Relaxed structures from a DFT study of gaseous SnF4(OH2); name: aquatetrafluorotin

They can include metastable forms and fragments. An ion may have rearranged or come apart. Learned potentials proposed many of the starting structures.

The neutral form of SnF4(OH2) (4 F, 2 H, 1 O and 1 Sn atoms, singlet), relaxed in ωB97X-D3(BJ):
8
pbc="F F F"
Sn 0.028 -0.467 -0.691
F 1.828 -0.276 -0.096
F 0.34 -1.138 -2.433
F -0.946 1.109 -1.135
F -0.963 -1.872 0.085
O -0.229 0.537 1.343
H -0.704 1.37 1.225
H 0.646 0.737 1.703

The cation of SnF4(OH2) (4 F, 2 H, 1 O and 1 Sn atoms, charge +1, doublet), relaxed in ωB97X-D3(BJ):
8
pbc="F F F"
Sn 1.189 0.855 0.73
F 0.773 0.01 2.332
F -0.083 -0.1 -0.493
F 2.823 0.431 -0.035
F 0.6 2.605 0.556
O -2.024 -1.413 -0.756
H -2.216 -1.621 -1.704
H -1.062 -0.766 -0.63

The anion of SnF4(OH2) (4 F, 2 H, 1 O and 1 Sn atoms, charge -1, doublet), relaxed in ωB97X-D3(BJ):
8
pbc="F F F"
Sn -0.516 -0.978 -0.857
F 0.933 -0.77 0.449
F 0.438 -0.59 -2.507
F -1.178 0.921 -0.55
F -0.365 -2.975 -0.968
O 0.272 1.731 1.787
H -0.346 1.744 1.041
H 0.761 0.916 1.606

The neutral form of SnF3(OH2) (3 F, 2 H, 1 O and 1 Sn atoms, doublet), relaxed in ωB97X-D3(BJ):
7
pbc="F F F"
Sn 0.46 1.139 0.149
F -1.308 1.757 0.613
F 1.313 -0.004 1.489
F 0.724 0.672 -1.733
O -0.602 -0.883 -0.083
H -0.409 -1.193 -0.978
H -0.179 -1.488 0.542

The cation of SnF3(OH2) (3 F, 2 H, 1 O and 1 Sn atoms, charge +1, singlet), relaxed in ωB97X-D3(BJ):
7
pbc="F F F"
Sn 0.344 0.823 -0.281
F -1.118 1.942 -0.077
F 1.662 0.852 1.023
F 0.813 0.427 -2.028
O -0.446 -1.018 0.343
H -1.155 -1.522 -0.09
H -0.1 -1.503 1.11

The anion of SnF3(OH2) (3 F, 2 H, 1 O and 1 Sn atoms, charge -1, singlet), relaxed in ωB97X-D3(BJ):
7
pbc="F F F"
Sn -0.108 1.807 0.243
F -1.192 0.246 0.912
F -1.208 2.07 -1.395
F 1.233 0.598 -0.653
O 0.521 -1.973 0.359
H 0.996 -1.286 -0.135
H -0.242 -1.463 0.669
